Relaxed structures from a DFT study of the aqueous cleavage of the Si-N bond of Si(OH)3-NH2 (a cluster model of silicon nitride) by NH2O⁻; 3 further explicit waters

They can include metastable forms and fragments. Learned potentials proposed many of the starting structures.

The reactants' complex (13 H, 2 N, 7 O and 1 Si atoms, charge -1, singlet), relaxed in B3LYP-D4 in a continuum of water:
23
pbc="F F F"
O -2.063 0.948 1.882
Si -0.822 0.165 1.093
O -0.519 0.762 -0.359
O 0.501 0.264 2.083
N -1.252 -1.515 0.99
O 1.93 0.045 -0.975
N 2.602 0.141 0.285
O -1.236 -0.771 -2.447
O 0.652 -2.577 -0.875
O -0.603 3.389 -0.671
H -1.988 1.911 1.952
H 0.991 0.37 -0.787
H 1.353 0.234 1.559
H -1.262 -2.031 1.871
H -2.115 -1.729 0.488
H 3.271 0.913 0.2
H 3.164 -0.712 0.361
H -1.022 -0.158 -1.689
H -0.719 -1.564 -2.224
H 0.006 -2.275 -0.184
H 1.218 -1.792 -1.01
H -1.496 3.592 -0.986
H -0.593 2.391 -0.558

The products' complex (13 H, 2 N, 7 O and 1 Si atoms, charge -1, singlet), relaxed in B3LYP-D4 in a continuum of water:
23
pbc="F F F"
O -0.69 1.565 1.68
Si 0.191 0.361 1.012
O 1.491 0.19 2.029
O 0.593 0.529 -0.514
N -2.525 2.592 -0.007
O -0.803 -0.999 1.23
N -0.228 -2.24 0.777
O 2.81 -0.519 -1.405
O 2.603 -2.149 0.855
O -1.259 0.855 -2.351
H -1.394 1.985 1.078
H 2.075 -0.56 1.782
H -1.72 0.007 -2.429
H -2.468 3.598 -0.178
H -2.319 2.12 -0.895
H -0.616 -2.944 1.41
H -0.653 -2.427 -0.137
H 1.624 -2.309 0.797
H 1.939 -0.1 -1.097
H 2.597 -0.966 -2.237
H 2.808 -1.68 0.013
H -0.558 0.705 -1.64
H -3.499 2.386 0.227

An intermediate (13 H, 2 N, 7 O and 1 Si atoms, charge -1, singlet), relaxed in B3LYP-D4 in a continuum of water:
23
pbc="F F F"
O 0.56 -2.327 1.419
Si -0.12 -1.074 0.512
O -0.348 -1.168 -1.177
O -1.739 -1.701 0.689
N -0.472 0.453 1.316
O 1.575 -0.454 0.076
N 2.579 -0.621 1.078
O -1.227 2.298 -0.66
O -2.304 0.295 -2.36
O 1.565 1.947 -1.198
H 1.498 -2.091 1.593
H 0.453 -0.925 -1.663
H -1.954 -1.92 1.605
H -1.242 0.454 1.983
H 0.312 0.975 1.705
H 2.664 0.273 1.574
H 3.459 -0.739 0.569
H -1.009 1.654 0.073
H -1.681 1.731 -1.32
H -1.641 -0.304 -1.929
H -3.164 -0.015 -2.042
H 0.619 2.188 -1.109
H 1.617 1.072 -0.732

An intermediate (13 H, 2 N, 7 O and 1 Si atoms, charge -1, singlet), relaxed in B3LYP-D4 in a continuum of water:
23
pbc="F F F"
O -0.468 -0.437 2.875
Si -0.361 -0.311 1.199
O -1.514 0.516 0.292
O 1.053 -0.742 0.466
N 0.358 1.511 1.581
O -1.157 -1.888 1.074
N -1.245 -2.423 -0.251
O 1.215 2.874 -0.934
O -0.472 -0.989 -2.623
O 1.606 0.458 -1.734
H -0.829 -1.288 3.162
H -2.164 -0.068 -0.124
H 1.328 -0.246 -0.39
H 0.614 2.026 0.722
H -0.312 2.093 2.091
H -2.174 -2.853 -0.306
H -0.585 -3.207 -0.283
H -0.767 -1.437 -1.792
H 0.468 3.213 -1.449
H 1.397 1.936 -1.308
H 0.326 -0.455 -2.344
H 2.485 0.259 -2.085
H 1.2 1.458 2.16

An intermediate (13 H, 2 N, 7 O and 1 Si atoms, charge -1, singlet), relaxed in B3LYP-D4 in a continuum of water:
23
pbc="F F F"
O 1.749 -1.189 0.747
Si 0.669 0.105 0.661
O -0.463 0.075 -0.497
O 0.942 1.544 1.51
N 2.014 0.892 -0.646
O -0.301 -0.488 2.047
N -0.437 -1.912 2.114
O 0.131 -1.119 -2.758
O -1.014 2.304 -1.765
O -2.815 -0.939 -0.047
H 1.301 -1.888 1.273
H 2.94 1.045 -0.239
H 0.501 1.545 2.372
H 1.692 1.792 -1.011
H 2.136 0.273 -1.451
H -0.586 -2.123 3.104
H -1.32 -2.144 1.644
H -0.089 -0.653 -1.89
H 0.016 -0.439 -3.438
H -0.802 1.462 -1.25
H -1.242 2.957 -1.088
H -3.13 -0.568 0.789
H -1.892 -0.534 -0.179
